Relaxed crystal structures

La2Fe3Si4 (Cmcm), relaxed in r2SCAN:
{"group": "Cmcm", "cell": {"a": 4.163, "b": 37.426, "c": 4.109}, "sites": [["La", "4c", 0, 0.4514, 0.25], ["La", "4c", 0, 0.1828, 0.25], ["Fe", "4c", 0, 0.8845, 0.25], ["Fe", "4c", 0, 0.6155, 0.25], ["Fe", "4c", 0, 0.7502, 0.25], ["Si", "4c", 0, 0.0167, 0.25], ["Si", "4c", 0, 0.0847, 0.25], ["Si", "4c", 0, 0.353, 0.25], ["Si", "4c", 0, 0.282, 0.25]]}

La2Fe3Si4 (Cmcm), no spin, relaxed in r2SCAN:
{"group": "Cmcm", "cell": {"a": 4.087, "b": 37.114, "c": 4.044}, "sites": [["La", "4c", 0, 0.4493, 0.25], ["La", "4c", 0, 0.1834, 0.25], ["Fe", "4c", 0, 0.8837, 0.25], ["Fe", "4c", 0, 0.6165, 0.25], ["Fe", "4c", 0, 0.7502, 0.25], ["Si", "4c", 0, 0.0171, 0.25], ["Si", "4c", 0, 0.0894, 0.25], ["Si", "4c", 0, 0.3568, 0.25], ["Si", "4c", 0, 0.2769, 0.25]]}

Ca2Fe3Si4 (Cmcm), relaxed in r2SCAN:
{"group": "Cmcm", "cell": {"a": 3.955, "b": 38.424, "c": 3.889}, "sites": [["Ca", "4c", 0, 0.4523, 0.25], ["Ca", "4c", 0, 0.1825, 0.25], ["Fe", "4c", 0, 0.8855, 0.25], ["Fe", "4c", 0, 0.6146, 0.25], ["Fe", "4c", 0, 0.7502, 0.25], ["Si", "4c", 0, 0.0167, 0.25], ["Si", "4c", 0, 0.08, 0.25], ["Si", "4c", 0, 0.3498, 0.25], ["Si", "4c", 0, 0.2854, 0.25]]}

Y2Fe3Si4 (Cmcm), relaxed in r2SCAN:
{"group": "Cmcm", "cell": {"a": 3.895, "b": 38.196, "c": 3.905}, "sites": [["Y", "4c", 0, 0.4541, 0.25], ["Y", "4c", 0, 0.1823, 0.25], ["Fe", "4c", 0, 0.8862, 0.25], ["Fe", "4c", 0, 0.614, 0.25], ["Fe", "4c", 0, 0.75, 0.25], ["Si", "4c", 0, 0.0165, 0.25], ["Si", "4c", 0, 0.0785, 0.25], ["Si", "4c", 0, 0.3493, 0.25], ["Si", "4c", 0, 0.2867, 0.25]]}

Th2Fe3Si4 (Cmcm), relaxed in r2SCAN:
{"group": "Cmcm", "cell": {"a": 4.106, "b": 36.042, "c": 4.068}, "sites": [["Th", "4c", 0, 0.4489, 0.25], ["Th", "4c", 0, 0.1827, 0.25], ["Fe", "4c", 0, 0.884, 0.25], ["Fe", "4c", 0, 0.6156, 0.25], ["Fe", "4c", 0, 0.7502, 0.25], ["Si", "4c", 0, 0.0169, 0.25], ["Si", "4c", 0, 0.0868, 0.25], ["Si", "4c", 0, 0.3534, 0.25], ["Si", "4c", 0, 0.281, 0.25]]}

Lu2Fe3Si4 (Cmcm), relaxed in r2SCAN:
{"group": "Cmcm", "cell": {"a": 3.784, "b": 38.075, "c": 3.856}, "sites": [["Lu", "4c", 0, 0.4544, 0.25], ["Lu", "4c", 0, 0.1822, 0.25], ["Fe", "4c", 0, 0.8867, 0.25], ["Fe", "4c", 0, 0.6141, 0.25], ["Fe", "4c", 0, 0.7496, 0.25], ["Si", "4c", 0, 0.0164, 0.25], ["Si", "4c", 0, 0.0774, 0.25], ["Si", "4c", 0, 0.3488, 0.25], ["Si", "4c", 0, 0.2874, 0.25]]}

Y3Fe2Si4 (Amm2), relaxed in r2SCAN:
{"group": "Amm2", "cell": {"a": 4.052, "b": 3.861, "c": 21.136}, "sites": [["Y", "2b", 0.5, 0, 0.6224], ["Y", "2b", 0.5, 0, 0.2778], ["Y", "2a", 0, 0, 0.8874], ["Fe", "2b", 0.5, 0, 0.002], ["Fe", "2a", 0, 0, 0.4986], ["Si", "2a", 0, 0, 0.0637], ["Si", "2a", 0, 0, 0.1756], ["Si", "2a", 0, 0, 0.7436], ["Si", "2b", 0.5, 0, 0.429]]}

Ac2Fe3Si4 (Cmcm), relaxed in r2SCAN:
{"group": "Cmcm", "cell": {"a": 4.255, "b": 38.722, "c": 4.184}, "sites": [["Ac", "4c", 0, 0.4504, 0.25], ["Ac", "4c", 0, 0.183, 0.25], ["Fe", "4c", 0, 0.8843, 0.25], ["Fe", "4c", 0, 0.6158, 0.25], ["Fe", "4c", 0, 0.7503, 0.25], ["Si", "4c", 0, 0.0164, 0.25], ["Si", "4c", 0, 0.0877, 0.25], ["Si", "4c", 0, 0.3558, 0.25], ["Si", "4c", 0, 0.2792, 0.25]]}

Y2Fe3Si4 (Ibam), relaxed in r2SCAN:
{"group": "Ibam", "cell": {"a": 5.552, "b": 11.289, "c": 9.301}, "sites": [["Y", "8j", 0.2553, 0.375, 0], ["Fe", "4a", 0, 0, 0.25], ["Fe", "8g", 0, 0.2402, 0.25], ["Si", "16k", 0.2786, 0.1163, 0.1456]]}

Y2Fe3Si4 (Cmcm), relaxed in r2SCAN:
{"group": "Cmcm", "cell": {"a": 3.942, "b": 37.16, "c": 3.946}, "sites": [["Y", "4c", 0, 0.4531, 0.25], ["Y", "4c", 0, 0.1863, 0.25], ["Fe", "4c", 0, 0.8838, 0.25], ["Fe", "4c", 0, 0.6162, 0.25], ["Fe", "4c", 0, 0.2826, 0.25], ["Si", "4c", 0, 0.0167, 0.25], ["Si", "4c", 0, 0.0805, 0.25], ["Si", "4c", 0, 0.3447, 0.25], ["Si", "4c", 0, 0.7499, 0.25]]}

La3Fe2Si4 (Amm2), relaxed in r2SCAN:
{"group": "Amm2", "cell": {"a": 4.279, "b": 4.102, "c": 21.39}, "sites": [["La", "2b", 0.5, 0, 0.6178], ["La", "2b", 0.5, 0, 0.28], ["La", "2a", 0, 0, 0.8966], ["Fe", "2b", 0.5, 0, 0.0032], ["Fe", "2a", 0, 0, 0.5013], ["Si", "2a", 0, 0, 0.056], ["Si", "2a", 0, 0, 0.1736], ["Si", "2a", 0, 0, 0.7356], ["Si", "2b", 0.5, 0, 0.446]]}

Y2Cr3Si4 (Cmcm), relaxed in r2SCAN:
{"group": "Cmcm", "cell": {"a": 3.998, "b": 38.865, "c": 4.002}, "sites": [["Y", "4c", 0, 0.4555, 0.25], ["Y", "4c", 0, 0.1814, 0.25], ["Cr", "4c", 0, 0.887, 0.25], ["Cr", "4c", 0, 0.6132, 0.25], ["Cr", "4c", 0, 0.75, 0.25], ["Si", "4c", 0, 0.0153, 0.25], ["Si", "4c", 0, 0.0761, 0.25], ["Si", "4c", 0, 0.3491, 0.25], ["Si", "4c", 0, 0.2877, 0.25]]}

Mn3Ga2Si4 (Cmcm), relaxed in r2SCAN:
{"group": "Cmcm", "cell": {"a": 3.394, "b": 12.872, "c": 10.663}, "sites": [["Mn", "4c", 0, 0.1444, 0.25], ["Mn", "8f", 0, 0.3519, 0.1255], ["Ga", "8f", 0, 0.4484, 0.6028], ["Si", "4c", 0, 0.7674, 0.25], ["Si", "4c", 0, 0.9559, 0.25], ["Si", "8f", 0, 0.1846, 0.0284]]}

Mn3Ga2Si4 (Cmcm), relaxed in PBEsol:
{"group": "Cmcm", "cell": {"a": 3.332, "b": 12.812, "c": 10.571}, "sites": [["Mn", "4c", 0, 0.144, 0.25], ["Mn", "8f", 0, 0.351, 0.1258], ["Ga", "8f", 0, 0.4493, 0.6022], ["Si", "4c", 0, 0.7662, 0.25], ["Si", "4c", 0, 0.9551, 0.25], ["Si", "8f", 0, 0.1844, 0.0286]]}
